Relaxed point defects in Y4Ga2O9 (P21/c)

Each is one defect in a periodic cell, named by the atoms that it adds and removes. Nearby atoms may have rearranged, and its site needn't be the most stable one. Unless it was free, the lattice is the bulk crystal's, which may come from another functional.

O in place of one Y atom (Ga16O73Y31, charge +2, atomic moments summing to 0.8 μB), loosely relaxed in r2SCAN:
120
Lattice="-3.8695 0 -10.7663 7.3795 -10.5874 0.0032 -7.3795 -10.5874 -0.0032" pbc="T T T"
O -4.512 -13.423 -10.46
O -4.481 -2.785 -10.466
O -8.681 -13.383 -10.259
O -1.257 -13.295 -10.202
Y -6.602 -11.934 -10.124
O -0.903 -10.548 -9.978
Y 0.991 -12.064 -9.915
Y -3.073 -11.88 -9.868
Y -2.901 -1.254 -9.848
O 2.592 -10.496 -9.713
O -8.381 -10.648 -9.599
O -4.861 -10.485 -9.603
O -8.441 -7.886 -9.563
O -1.062 -7.85 -9.642
Ga -6.755 -7.093 -9.609
Ga 0.57 -7.03 -9.557
Ga -2.745 -17.709 -9.438
Ga -2.704 -7.082 -9.418
O -2.855 -15.929 -9.202
O -6.663 -5.356 -9.097
O -2.793 -5.326 -9.056
O -6.69 -15.925 -8.953
Y -4.726 -14.825 -8.604
Y -4.689 -4.292 -8.591
Y -1.121 -14.706 -8.407
Y -1.09 -4.037 -8.359
O -6.379 -13.276 -8.302
O 1.028 -13.421 -8.248
O -3.215 -13.369 -8.069
O -6.274 -7.997 -8.072
O 1.051 -8.015 -8.076
O -3.236 -2.706 -8.07
O -3.124 -18.588 -7.858
Y -0.997 -9.256 -7.787
O -3.055 -8.009 -7.849
Y -8.37 -9.361 -7.747
Y -4.766 -9.503 -7.548
Y 2.602 -9.496 -7.547
O 0.678 -10.763 -7.436
O -2.726 -10.729 -7.414
O 4.545 -10.643 -7.125
O -6.635 -10.606 -6.977
Ga -6.725 -12.391 -6.722
Ga 0.641 -12.44 -6.72
O -1.101 -16.01 -6.556
O -1.031 -13.213 -6.611
Ga -2.696 -12.388 -6.608
O -1.043 -2.555 -6.574
Ga -2.736 -1.786 -6.566
O -4.668 -15.827 -6.507
O -1.085 -5.369 -6.512
O -4.691 -5.234 -6.503
Y -6.534 -6.587 -6.255
Y 0.854 -6.546 -6.264
Y -2.917 -17.259 -6.015
Y -2.903 -6.621 -6.021
O -0.796 -8.15 -5.905
O -0.806 -18.745 -5.828
O 2.322 -8.159 -5.674
O -4.996 -8.097 -5.666
O -6.234 -13.062 -5.1
O 1.173 -13.057 -5.111
O -3.096 -13.031 -4.941
O -3.088 -2.469 -4.901
Y -1.004 -14.561 -4.756
Y -0.979 -3.951 -4.72
Y -4.727 -14.595 -4.507
Y 2.636 -14.625 -4.472
Ga -1.183 -19.364 -4.155
O -2.877 -18.609 -4.152
O 0.791 -15.96 -4.218
O -2.801 -15.805 -4.201
Ga -1.155 -8.814 -4.225
O -2.819 -7.984 -4.158
O 0.801 -5.359 -4.25
O -2.812 -5.203 -4.212
Ga 2.798 -8.784 -4.008
Ga -4.511 -8.746 -4.033
O -1.071 -10.582 -3.795
O 2.738 -10.571 -3.782
O -4.607 -10.524 -3.735
O -1.126 -21.016 -3.324
Y -6.469 -11.673 -3.243
Y 0.862 -11.701 -3.209
Y 4.431 -11.848 -3.098
Y -2.865 -11.811 -3.045
O -0.775 -13.258 -2.945
O -0.799 -2.547 -2.949
O -0.65 -18.384 -2.697
O -4.995 -13.175 -2.683
O 2.454 -13.164 -2.677
O -0.619 -7.917 -2.714
O -4.858 -7.833 -2.452
O 2.479 -7.743 -2.535
Y -2.857 -17.106 -2.373
Y -2.774 -6.492 -2.354
Y 0.841 -6.335 -2.169
Y 0.868 -16.906 -2.119
O -1.06 -5.184 -1.673
O -1.078 -15.87 -1.557
O 2.829 -15.751 -1.647
O 2.786 -5.224 -1.648
Ga -1.137 -14.065 -1.326
Ga -1.123 -3.411 -1.348
Ga -4.482 -14.073 -1.156
O -2.804 -13.271 -1.229
O 4.609 -13.109 -1.168
O -2.819 -10.504 -1.196
Ga 2.941 -14.005 -1.108
O 0.61 -10.994 -1.138
O -6.366 -10.676 -1.142
Y -0.757 -19.911 -0.978
O 4.277 -10.332 -1.009
Y -0.883 -9.383 -0.92
Y -4.589 -9.247 -0.664
O 3.09 -9.97 -0.464
O -2.523 -7.782 -0.498
O -2.216 -18.147 -0.401
O 0.645 -18.407 -0.297
O 0.345 -7.573 -0.213

O in place of one Y atom (Ga16O73Y31, charge -2, atomic moments summing to 0.9 μB), loosely relaxed in r2SCAN:
120
Lattice="-3.8695 0 -10.7663 7.3795 -10.5874 0.0032 -7.3795 -10.5874 -0.0032" pbc="T T T"
O -4.543 -13.468 -10.508
O -4.45 -2.77 -10.528
O -1.416 -13.444 -10.356
O -8.671 -13.355 -10.257
Y 0.946 -11.921 -10.238
Y -6.613 -11.911 -10.145
Y -3.082 -11.906 -10.028
O -1.078 -10.427 -10.045
Y -2.926 -1.217 -9.844
O -8.386 -10.624 -9.61
O -4.83 -10.499 -9.58
O 2.612 -10.486 -9.554
Ga -6.741 -7.05 -9.632
Ga 0.6 -7.11 -9.587
O -8.423 -7.843 -9.488
Ga -2.725 -17.65 -9.418
O -1.072 -7.855 -9.443
Ga -2.744 -7.119 -9.428
O -2.848 -15.872 -9.141
O -6.673 -5.308 -9.092
O -0.959 -11.309 -8.971
O -2.815 -5.34 -9.003
O -6.662 -15.974 -8.92
Y -4.728 -14.782 -8.596
Y -4.702 -4.197 -8.619
Y -1.11 -14.6 -8.435
Y -1.081 -4.052 -8.38
O -6.396 -13.261 -8.321
O 1.031 -13.275 -8.335
O -3.283 -13.206 -8.071
O -6.209 -7.953 -8.121
O 1.106 -8.033 -8.052
O -3.204 -2.684 -8.069
O -3.124 -18.557 -7.857
Y -8.377 -9.341 -7.754
O -3.095 -8.002 -7.809
Y -1.008 -9.258 -7.648
Y -4.763 -9.485 -7.504
Y 2.625 -9.49 -7.452
O 4.592 -10.638 -7.121
O -6.647 -10.595 -7.041
O 0.742 -10.592 -6.917
O -2.822 -10.535 -6.908
Ga 0.645 -12.394 -6.753
Ga -6.732 -12.369 -6.726
O -1.114 -15.926 -6.59
O -1.055 -13.147 -6.644
Ga -2.721 -12.316 -6.553
O -1.023 -2.573 -6.588
O -4.652 -15.758 -6.52
O -1.069 -5.335 -6.533
O -4.696 -5.185 -6.544
Ga -2.701 -1.776 -6.537
Y -6.552 -6.519 -6.333
Y 0.891 -6.503 -6.311
Y -2.9 -6.561 -6.091
Y -2.887 -17.25 -5.986
O -0.843 -18.634 -5.919
O -0.749 -8.041 -5.863
O -5.115 -8.079 -5.661
O 2.446 -8.022 -5.651
O 1.125 -13.138 -5.156
O -6.19 -13.038 -5.128
O -3.072 -13.081 -4.913
O -3.098 -2.525 -4.924
Y -1.018 -14.539 -4.766
Y -0.984 -3.948 -4.718
Y -4.737 -14.602 -4.495
Y 2.629 -14.631 -4.455
Ga -1.118 -19.467 -4.287
O 0.769 -15.986 -4.304
Ga -1.184 -8.801 -4.251
O -2.853 -7.983 -4.271
O 0.793 -5.336 -4.257
O -2.802 -5.217 -4.261
O -2.829 -15.819 -4.2
O -2.762 -18.626 -4.086
O -8.434 -10.686 -4.095
Ga -4.535 -8.757 -4.08
Ga 2.871 -8.736 -3.991
O -1.111 -10.573 -3.888
O -4.611 -10.534 -3.77
O 2.76 -10.535 -3.848
Y 0.855 -11.651 -3.312
Y -6.505 -11.623 -3.252
Y -2.857 -11.785 -3.055
Y 4.522 -11.78 -3.072
O -0.802 -13.178 -2.991
O -0.755 -2.561 -2.948
O -0.391 -18.73 -2.775
O -5.016 -13.162 -2.694
O 2.402 -13.12 -2.728
O -0.702 -7.923 -2.705
O 2.47 -7.667 -2.598
O -4.8 -7.86 -2.489
Y -2.792 -6.533 -2.43
Y -2.916 -17.126 -2.3
Y 0.827 -17.001 -2.226
Y 0.818 -6.395 -2.099
O 2.748 -15.789 -1.892
O -1.022 -15.832 -1.785
O -1.09 -5.22 -1.741
O 2.75 -5.206 -1.583
Ga -1.134 -14.074 -1.408
Ga -1.11 -3.46 -1.38
O -2.807 -13.272 -1.255
O 5.037 -10.702 -1.28
Ga 2.867 -14.093 -1.236
Ga -4.502 -14.037 -1.164
O 4.562 -13.361 -1.236
O 0.483 -10.984 -1.243
O -2.832 -10.486 -1.19
O -6.376 -10.658 -1.127
Y -0.835 -19.834 -0.812
Y -0.891 -9.289 -0.846
Y -4.622 -9.183 -0.655
O -2.653 -7.755 -0.536
O -2.227 -18.126 -0.435
O 0.764 -18.309 -0.308
O 0.245 -7.52 -0.171

O in place of one Y atom (Ga16O73Y31, charge -4, atomic moments summing to 0.9 μB), loosely relaxed in r2SCAN:
120
Lattice="-3.8695 0 -10.7663 7.3795 -10.5874 0.0032 -7.3795 -10.5874 -0.0032" pbc="T T T"
O -4.431 -2.893 -10.502
O -4.352 -13.35 -10.444
O -1.28 -13.217 -10.361
O -8.682 -13.416 -10.252
Y 0.737 -12.045 -10.122
O -3.368 -16.141 -9.984
Y -6.579 -11.818 -9.904
Y -2.984 -1.301 -9.899
O -8.543 -10.61 -9.778
Y -2.829 -11.853 -9.666
O 2.57 -10.516 -9.676
O -8.438 -7.803 -9.685
Ga 0.646 -7.105 -9.653
Ga -2.799 -17.779 -9.598
O -0.894 -10.604 -9.639
O -4.718 -10.492 -9.644
O -1.059 -7.861 -9.59
Ga -6.697 -7.167 -9.637
Ga -2.757 -7.11 -9.408
O -6.641 -15.975 -9.085
O -2.755 -5.344 -9.033
O -6.225 -5.624 -8.861
Y -4.614 -14.903 -8.712
Y -4.654 -4.187 -8.548
Y -1.004 -4.019 -8.37
O -6.283 -13.445 -8.303
O 1.28 -13.111 -8.263
O -6.346 -8.194 -8.124
O 1.144 -8.013 -8.127
O -3.043 -2.711 -8.074
O -3.113 -18.554 -7.941
O -3.277 -13.32 -7.907
Y -8.395 -9.342 -7.906
Y -0.951 -9.346 -7.782
O -3.125 -8 -7.824
O -6.837 -10.842 -7.659
Y 2.615 -9.553 -7.579
Y -4.779 -9.659 -7.497
O -2.628 -10.682 -7.427
O 4.564 -10.629 -7.102
O 0.739 -10.6 -6.94
Ga 0.535 -12.414 -6.77
Ga -6.4 -12.415 -6.711
O -4.593 -15.869 -6.579
O -0.874 -2.517 -6.577
Ga -2.57 -1.769 -6.566
O -1.215 -12.991 -6.531
Y -6.513 -6.537 -6.488
O -1.006 -5.358 -6.539
O -4.605 -5.214 -6.454
O -1.042 -16.057 -6.404
Ga -3.036 -12.228 -6.406
Y 0.926 -6.573 -6.324
O -4.791 -11.499 -6.219
Y -2.795 -17.265 -6.06
Y -2.825 -6.603 -6.071
O -0.772 -18.782 -5.957
O -0.758 -8.087 -5.888
O -5.128 -8.196 -5.663
O 2.373 -8.149 -5.692
O 1.052 -13.137 -5.14
O -6.306 -13.306 -5.025
O -3.021 -2.515 -4.943
Y -0.989 -14.573 -4.781
Y -0.904 -3.935 -4.762
O -3.007 -13.138 -4.743
Y -4.672 -14.682 -4.464
Y 2.644 -14.672 -4.457
Ga -1.075 -19.392 -4.27
Ga -1.138 -8.819 -4.253
O 0.882 -5.483 -4.253
O -2.788 -18.66 -4.2
O 0.844 -15.957 -4.176
O -2.807 -15.892 -4.227
O -2.829 -8.03 -4.242
O -2.751 -5.238 -4.222
Ga 2.901 -8.816 -4.087
Ga -4.539 -8.738 -4.046
O 2.807 -10.594 -3.809
O -1.05 -10.553 -3.7
O -8.352 -10.536 -3.678
Y -6.406 -11.754 -3.301
Y 0.917 -11.69 -3.251
O -4.556 -10.416 -3.314
Y 4.535 -11.883 -3.051
O -0.723 -13.16 -2.854
Y -2.793 -11.88 -2.904
O -0.741 -2.596 -2.924
O -0.622 -18.45 -2.746
O 2.459 -13.161 -2.722
O -0.624 -7.922 -2.735
O -4.911 -13.226 -2.642
O 2.557 -7.919 -2.498
O -4.822 -7.753 -2.498
Y -2.725 -17.155 -2.403
Y -2.759 -6.535 -2.393
Y 0.884 -6.427 -2.165
Y 0.842 -16.926 -2.011
O 2.831 -15.783 -1.75
O -1.086 -15.8 -1.743
O -0.976 -5.287 -1.7
O 2.835 -5.274 -1.686
Ga -1.071 -3.521 -1.356
Ga -1.046 -14.05 -1.259
O 4.622 -13.37 -1.258
O -6.497 -10.86 -1.219
O 1.019 -10.649 -1.179
O 4.535 -10.583 -1.241
Ga -4.399 -14.131 -1.11
Ga 2.888 -14.069 -1.143
O -2.739 -13.313 -1.092
O -2.73 -10.569 -1.076
Y -0.892 -20.049 -1.022
Y -0.844 -9.37 -0.883
Y -4.678 -9.357 -0.848
Y 2.782 -9.287 -0.67
O -2.491 -7.809 -0.555
O 4.882 -7.842 -0.524
O 0.701 -18.695 -0.4
O 0.61 -7.764 -0.273

O in place of one Ga atom (Ga15O73Y32, charge +1, atomic moments summing to 1.7 μB), loosely relaxed in r2SCAN:
120
Lattice="-3.8695 0 -10.7663 7.3795 -10.5874 0.0032 -7.3795 -10.5874 -0.0032" pbc="T T T"
O -4.462 -13.37 -10.459
O -4.393 -2.84 -10.473
O -8.669 -13.405 -10.265
O -1.317 -13.39 -10.283
Y -6.579 -11.92 -10.103
Y 0.774 -11.948 -10.09
Y -2.957 -11.835 -9.844
Y -2.921 -1.274 -9.842
O 2.567 -10.541 -9.66
O -8.376 -10.651 -9.604
O -1.018 -10.666 -9.591
O -4.792 -10.478 -9.615
Ga -6.79 -7.084 -9.571
O -8.473 -7.883 -9.54
O -1.024 -7.885 -9.485
Ga 0.673 -7.118 -9.548
Ga -2.792 -17.726 -9.396
Ga -2.713 -7.119 -9.433
O -2.837 -15.941 -9.093
O -2.824 -5.352 -9.098
O -6.669 -5.344 -9.063
O -6.647 -16.004 -8.875
Y -4.696 -14.794 -8.589
Y -4.705 -4.233 -8.6
Y -1.093 -14.654 -8.401
Y -1.109 -4.047 -8.382
O -6.391 -13.303 -8.295
O 1.013 -13.313 -8.297
O -3.208 -13.282 -8.047
O -6.314 -8.007 -8.045
O 1.183 -8.043 -8.032
O -3.175 -2.753 -8.05
O -3.124 -7.998 -7.856
O -3.152 -18.598 -7.791
Y -8.369 -9.358 -7.734
Y -0.995 -9.379 -7.719
Y 2.645 -9.632 -7.617
Y -4.77 -9.497 -7.503
O 4.598 -10.71 -7.216
O 0.744 -10.671 -7.08
O -2.812 -10.637 -7.076
O -6.644 -10.64 -7.006
Ga -6.717 -12.42 -6.7
Ga 0.666 -12.435 -6.701
O -1.027 -13.175 -6.596
O -1.059 -15.941 -6.541
O -4.643 -15.847 -6.481
Ga -2.704 -12.369 -6.524
O -1.095 -5.346 -6.535
O -4.694 -5.202 -6.481
O -1.02 -2.603 -6.532
Ga -2.7 -1.814 -6.54
Y 0.797 -6.47 -6.399
Y -6.535 -6.559 -6.24
Y -2.907 -6.618 -6.05
Y -2.822 -17.188 -6.005
O -0.776 -8.073 -5.883
O -0.889 -18.685 -5.818
O 2.191 -8.328 -5.597
O -5.031 -8.089 -5.641
O -6.183 -13.093 -5.091
O 1.147 -13.09 -5.066
O -3.056 -13.074 -4.872
O -3.127 -2.405 -4.871
Y -0.966 -14.518 -4.722
Y -0.936 -3.986 -4.692
O 2.394 -10.319 -4.517
O 1.824 -9.073 -4.505
Y -4.692 -14.635 -4.421
Y 2.661 -14.625 -4.392
O 0.821 -5.418 -4.303
Ga -1.332 -19.378 -4.174
O -3.01 -18.545 -4.151
O 0.791 -15.965 -4.226
O -2.737 -15.781 -4.204
Ga -1.15 -8.794 -4.239
O -2.82 -7.964 -4.179
O -2.766 -5.196 -4.226
Ga -4.502 -8.73 -4.023
O -1.079 -10.55 -3.758
O -4.584 -10.505 -3.717
O -8.441 -10.513 -3.641
Y -6.447 -11.634 -3.258
Y 0.818 -11.671 -3.219
Y 4.666 -11.911 -2.959
Y -2.873 -11.799 -3.007
O -0.732 -13.172 -2.886
O -0.758 -2.559 -2.902
O -0.706 -18.452 -2.701
O -4.959 -13.122 -2.668
O 2.518 -12.961 -2.674
O -0.649 -7.913 -2.699
Y -2.751 -17.118 -2.373
O -4.832 -7.84 -2.431
O 2.742 -7.847 -2.397
Y -2.739 -6.504 -2.379
Y 0.908 -6.427 -2.237
Y 0.832 -16.962 -2.141
O 2.767 -15.689 -1.91
O 2.786 -5.179 -1.818
O -0.941 -5.254 -1.746
O -1.001 -15.834 -1.572
Ga -1.102 -14.061 -1.299
Ga -1.03 -3.508 -1.31
Ga -4.472 -14.07 -1.167
Ga 2.911 -14.018 -1.192
O 4.649 -13.352 -1.163
O -2.782 -13.286 -1.204
O 0.97 -10.641 -1.18
O -2.795 -10.491 -1.159
O 4.534 -10.547 -1.194
O -6.408 -10.672 -1.14
Y -0.885 -19.923 -0.926
Y -0.883 -9.289 -0.864
Y -4.634 -9.248 -0.647
Y 2.789 -9.227 -0.612
O -2.519 -7.727 -0.47
O 4.874 -7.791 -0.438
O 0.597 -18.388 -0.264
O 0.726 -7.783 -0.323

O in place of one Ga atom (Ga15O73Y32, charge +3, atomic moments summing to 1.7 μB), loosely relaxed in r2SCAN:
120
Lattice="-3.8695 0 -10.7663 7.3795 -10.5874 0.0032 -7.3795 -10.5874 -0.0032" pbc="T T T"
O -4.49 -13.357 -10.529
O -4.483 -2.81 -10.462
O -1.308 -13.406 -10.273
Y 0.699 -11.934 -10.115
Y -6.302 -11.939 -10.048
O -8.481 -12.406 -9.902
Y -2.882 -11.827 -9.865
Y -3.247 -1.204 -9.696
O -8.426 -10.945 -9.62
O -1.033 -10.627 -9.614
O -4.685 -10.448 -9.621
O 2.421 -10.434 -9.581
O -8.45 -8.174 -9.613
O -1.074 -7.872 -9.562
Ga -6.819 -7.176 -9.621
Ga 0.591 -7.049 -9.612
Ga -2.736 -7.057 -9.456
Ga -2.7 -17.808 -9.435
O -2.772 -5.258 -9.238
O -2.776 -16.024 -9.098
O -6.687 -15.893 -9.106
O -6.704 -5.435 -9.061
Y -4.672 -14.864 -8.651
Y -4.73 -4.278 -8.625
Y -1.081 -14.69 -8.405
Y -1.075 -4.013 -8.364
O 1.008 -13.311 -8.303
O -6.292 -13.361 -8.24
O -3.219 -13.3 -8.087
O -6.319 -8.038 -8.075
O 1.111 -7.953 -8.089
O -3.197 -2.802 -8.04
O -3.125 -7.933 -7.868
O -3.065 -18.643 -7.823
Y -1.014 -9.343 -7.756
Y -8.362 -9.411 -7.682
Y -4.735 -9.478 -7.537
Y 2.556 -9.47 -7.463
O 4.508 -10.733 -7.262
O -6.599 -10.684 -7.144
O -2.801 -10.631 -7.072
O 0.699 -10.626 -6.991
Ga -6.66 -12.431 -6.682
Ga 0.628 -12.414 -6.72
O -4.652 -15.81 -6.56
O -1.056 -13.198 -6.596
Ga -2.725 -12.381 -6.555
O -1.091 -5.307 -6.59
O -0.993 -2.548 -6.55
O -1.053 -15.972 -6.53
O -4.67 -5.241 -6.533
Ga -2.713 -1.823 -6.55
Y -6.508 -6.578 -6.298
Y 0.828 -6.537 -6.312
Y -2.854 -17.243 -6.078
Y -2.877 -6.633 -6.035
O -0.781 -18.739 -5.894
O -0.821 -8.05 -5.904
O -5.06 -8.175 -5.637
O 2.315 -8.059 -5.634
O 1.117 -13.1 -5.091
O -6.151 -13.005 -5.012
O -3.119 -13.027 -4.865
O -3.084 -2.474 -4.886
Y -0.937 -14.554 -4.747
Y -1.001 -3.945 -4.707
Y -4.686 -14.674 -4.646
Y 2.649 -14.632 -4.482
Ga -1.151 -8.806 -4.277
O 0.809 -5.347 -4.274
Ga -1.137 -19.409 -4.233
O -2.815 -18.619 -4.227
O 0.81 -15.982 -4.234
O -2.784 -15.816 -4.225
O -2.841 -8.04 -4.172
O -2.785 -5.229 -4.229
Ga -4.518 -8.809 -4.03
Ga 2.841 -8.691 -4.014
O -8.417 -10.567 -3.738
O -1.02 -10.54 -3.735
O 2.76 -10.464 -3.67
O -4.618 -10.54 -3.43
Y 0.929 -11.655 -3.238
Y -6.58 -11.638 -3.177
Y -2.738 -11.751 -3.037
Y 4.485 -11.802 -3.004
O -0.805 -13.158 -2.885
O -0.736 -2.599 -2.892
O -0.625 -7.918 -2.751
O -0.679 -18.474 -2.709
O 2.409 -13.17 -2.684
O -5.02 -13.437 -2.482
O -4.858 -7.889 -2.457
Y -2.632 -17.182 -2.441
O 2.597 -7.689 -2.45
Y -2.8 -6.526 -2.367
Y 0.744 -6.395 -2.197
Y 0.884 -16.975 -2.132
O 2.679 -4.966 -1.877
O 2.802 -15.825 -1.717
O -1.061 -5.247 -1.661
O -1.004 -15.87 -1.619
O -5.046 -14.318 -1.459
Ga -1.129 -14.117 -1.347
Ga -1.127 -3.478 -1.313
Ga 2.91 -14.097 -1.169
O 4.581 -13.281 -1.216
O -2.8 -13.226 -1.195
O 4.536 -10.499 -1.173
O -6.519 -10.712 -1.076
O 0.971 -10.655 -1.149
O -2.727 -10.551 -1.107
Y -0.852 -9.285 -0.887
Y -0.945 -19.882 -0.838
Y -4.656 -9.382 -0.823
Y 2.742 -9.202 -0.678
O -2.539 -7.786 -0.525
O 4.811 -7.737 -0.507
O 0.606 -18.384 -0.294
O 0.629 -7.732 -0.315

O in place of one Ga atom (Ga15O73Y32, charge -1), loosely relaxed in r2SCAN:
120
Lattice="-3.8695 0 -10.7663 7.3795 -10.5874 0.0032 -7.3795 -10.5874 -0.0032" pbc="T T T"
O -4.384 -13.488 -10.5
O -4.458 -2.811 -10.468
O -1.3 -13.394 -10.263
Y -6.76 -12.028 -10.163
Y 0.784 -11.913 -10.085
O -8.59 -13.186 -9.938
Y -2.993 -11.874 -9.877
Y -2.9 -1.305 -9.858
O -1.053 -10.652 -9.614
O -8.45 -10.53 -9.616
O -4.772 -10.479 -9.621
O 2.559 -10.479 -9.613
O -1.079 -7.871 -9.588
O -8.444 -7.819 -9.556
Ga -6.76 -7.053 -9.607
Ga 0.62 -7.106 -9.599
Ga -2.758 -17.691 -9.428
Ga -2.767 -7.105 -9.433
O -2.811 -15.928 -9.069
O -2.837 -5.324 -9.127
O -6.625 -15.992 -8.959
O -6.649 -5.328 -9.045
Y -4.685 -14.784 -8.618
Y -4.706 -4.188 -8.598
Y -1.089 -14.625 -8.373
Y -1.06 -4.053 -8.439
O -6.282 -13.288 -8.261
O 0.951 -13.3 -8.301
O 1.085 -8.059 -8.098
O -6.254 -7.994 -8.102
O -3.168 -13.281 -8.034
O -3.351 -2.621 -7.977
O -3.116 -18.608 -7.862
O -3.099 -8.009 -7.853
Y -1.01 -9.365 -7.758
Y -8.374 -9.345 -7.757
Y -4.77 -9.528 -7.544
Y 2.616 -9.531 -7.515
O -6.655 -10.624 -6.999
O -2.812 -10.633 -7.014
O 0.723 -10.641 -7.036
O 4.599 -10.591 -6.973
Ga -6.706 -12.41 -6.702
Ga 0.657 -12.412 -6.705
O -1.036 -15.957 -6.554
O -1.023 -2.588 -6.604
O -4.649 -15.827 -6.521
O -1.025 -13.173 -6.514
Ga -2.712 -12.376 -6.487
O -1.1 -5.375 -6.542
O -4.654 -5.222 -6.512
Ga -2.691 -1.762 -6.508
Y -6.494 -6.562 -6.299
Y 0.838 -6.552 -6.348
Y -2.846 -17.234 -6.08
Y -2.868 -6.653 -6.036
O -0.78 -18.671 -5.874
O -0.807 -8.104 -5.887
O 2.311 -8.106 -5.651
O -5.04 -8.139 -5.647
O -6.202 -13.088 -5.076
O 1.245 -13.05 -5.111
O -3.028 -2.487 -4.854
O -3.104 -13.1 -4.845
Y -0.963 -14.571 -4.697
Y -0.985 -3.96 -4.744
Y -4.705 -14.707 -4.512
Y 2.685 -14.619 -4.472
O -2.736 -15.863 -4.281
O 0.753 -5.409 -4.305
Ga -1.142 -19.403 -4.238
O -2.826 -18.614 -4.209
O 0.837 -15.971 -4.249
Ga -1.146 -8.825 -4.236
O -2.835 -8.045 -4.171
O -2.789 -5.244 -4.221
Ga -4.517 -8.824 -4.04
Ga 2.846 -8.721 -4.027
O -4.614 -10.601 -3.685
O -1.028 -10.56 -3.703
O -8.398 -10.542 -3.675
O 2.782 -10.485 -3.634
Y -6.504 -11.692 -3.206
Y 0.915 -11.675 -3.232
Y 4.518 -11.82 -2.988
O -0.71 -13.19 -2.947
Y -2.811 -11.85 -2.948
O -0.771 -2.594 -2.911
O -0.676 -18.455 -2.716
O 2.45 -13.161 -2.67
O -0.635 -7.902 -2.724
O -5.079 -13.396 -2.616
O -4.873 -7.871 -2.485
Y -2.681 -17.129 -2.423
O 2.563 -7.771 -2.443
Y -2.787 -6.543 -2.383
Y 0.855 -16.946 -2.156
O -4.641 -15.648 -2.212
Y 0.785 -6.346 -2.189
O -1.025 -15.812 -1.72
O 2.805 -15.815 -1.719
O -1.075 -5.25 -1.662
O -5.186 -14.428 -1.611
Ga -1.194 -14.036 -1.343
Ga -1.086 -3.476 -1.315
O 4.606 -13.282 -1.181
O -2.784 -13.175 -1.242
O -6.447 -10.671 -1.152
O -2.847 -10.441 -1.176
Ga 2.925 -14.087 -1.146
O 0.943 -10.663 -1.14
O 4.558 -10.499 -1.147
Y -0.89 -19.914 -0.87
Y -0.916 -9.323 -0.855
Y -4.639 -9.22 -0.65
Y 2.726 -9.25 -0.683
O -2.548 -7.746 -0.497
O 4.848 -7.737 -0.506
O 0.593 -18.341 -0.283
O 0.584 -7.74 -0.295

O in place of one Ga atom (Ga15O73Y32, charge -3), loosely relaxed in r2SCAN:
120
Lattice="-3.8695 0 -10.7663 7.3795 -10.5874 0.0032 -7.3795 -10.5874 -0.0032" pbc="T T T"
O -4.208 -13.569 -10.525
O -4.435 -2.83 -10.492
O -1.261 -13.349 -10.269
Y -6.834 -11.937 -10.109
Y 0.75 -11.892 -10.112
O -8.666 -13.155 -9.858
Y -2.997 -11.863 -9.898
Y -2.964 -1.259 -9.901
O 2.526 -10.442 -9.664
O -1.059 -10.631 -9.588
O -8.534 -10.475 -9.604
O -4.804 -10.495 -9.631
O -8.442 -7.77 -9.565
Ga 0.657 -7.136 -9.62
Ga -6.744 -7.039 -9.61
O -1.075 -7.822 -9.538
Ga -2.768 -17.672 -9.441
Ga -2.776 -7.079 -9.428
O -2.774 -15.902 -9.121
O -6.503 -16.015 -9.037
O -6.614 -5.329 -8.995
O -2.862 -5.312 -9.011
Y -4.628 -14.781 -8.608
Y -0.93 -4.17 -8.572
Y -4.712 -4.115 -8.584
Y -1.083 -14.596 -8.377
O -6.276 -13.315 -8.319
O 0.89 -13.3 -8.349
O 1.102 -8.054 -8.087
O -6.271 -7.993 -8.1
O -3.142 -13.248 -8.042
O -3.111 -18.568 -7.865
O -3.739 -2.289 -7.915
O -3.104 -8.001 -7.845
Y -8.39 -9.287 -7.748
Y -0.993 -9.339 -7.739
Y -4.777 -9.517 -7.549
Y 2.644 -9.535 -7.539
O -6.68 -10.655 -7.086
O -2.811 -10.598 -7.007
O 0.748 -10.635 -7.044
Ga -6.792 -12.44 -6.783
O 4.66 -10.489 -6.85
O -1.125 -2.619 -6.783
Ga 0.713 -12.413 -6.734
O -1.057 -15.925 -6.562
O -1.04 -5.377 -6.6
O -4.631 -15.812 -6.525
O -0.994 -13.13 -6.541
Ga -2.681 -12.343 -6.497
O -4.651 -5.172 -6.507
Ga -2.733 -1.701 -6.522
Y -6.511 -6.512 -6.312
Y 0.899 -6.536 -6.289
Y -2.852 -6.594 -6.078
Y -2.885 -17.194 -6.015
O -0.794 -18.63 -5.857
O -0.761 -8.106 -5.864
O -5.059 -8.077 -5.688
O 2.378 -8.109 -5.687
O -6.335 -13.134 -5.16
O 1.23 -13.066 -5.118
O -3.048 -13.099 -4.884
O -2.993 -2.497 -4.879
Y -0.957 -3.925 -4.805
Y -0.994 -14.526 -4.709
Y 2.692 -14.607 -4.463
O 0.84 -15.95 -4.252
O -2.722 -15.82 -4.254
Y -4.726 -14.595 -4.3
O 0.741 -5.39 -4.296
Ga -1.17 -19.366 -4.223
Ga -1.161 -8.796 -4.212
O -2.837 -7.977 -4.232
O -2.766 -5.216 -4.24
O -2.856 -18.582 -4.129
Ga 2.861 -8.82 -4.079
Ga -4.528 -8.723 -4.07
O 2.785 -10.609 -3.835
O -4.627 -10.485 -3.776
O -8.456 -10.492 -3.615
O -1.03 -10.499 -3.592
Y -6.427 -11.693 -3.239
Y 0.886 -11.679 -3.23
Y 4.526 -11.822 -3.018
O -0.742 -13.201 -2.927
Y -2.984 -11.912 -2.893
O -0.759 -2.6 -2.94
O -4.887 -13.027 -2.828
O -0.618 -18.443 -2.729
O 2.437 -13.159 -2.672
O -0.717 -7.848 -2.688
O 2.389 -8.023 -2.498
O -4.852 -7.808 -2.489
Y -2.736 -6.519 -2.394
Y -2.809 -17.061 -2.327
O 2.754 -5.189 -2.296
Y 0.828 -16.914 -2.159
Y 0.86 -6.383 -2.131
O -1.06 -15.826 -1.671
O 2.815 -15.797 -1.715
O -1.03 -5.26 -1.607
Ga -1.183 -14.039 -1.303
Ga -1.075 -3.477 -1.348
O 4.618 -13.288 -1.2
O -6.443 -10.641 -1.162
O 4.493 -10.517 -1.175
O -2.925 -10.422 -1.15
Ga 2.923 -14.072 -1.147
O -2.741 -13.158 -1.081
O 0.948 -10.683 -1.145
Y -0.908 -19.931 -0.98
Y -0.948 -9.361 -0.927
O 2.792 -5.757 -0.939
Y -4.684 -9.168 -0.657
Y 2.704 -9.207 -0.64
O 4.843 -7.844 -0.501
O -2.544 -7.737 -0.495
O 0.58 -18.349 -0.287
O 0.549 -7.816 -0.233
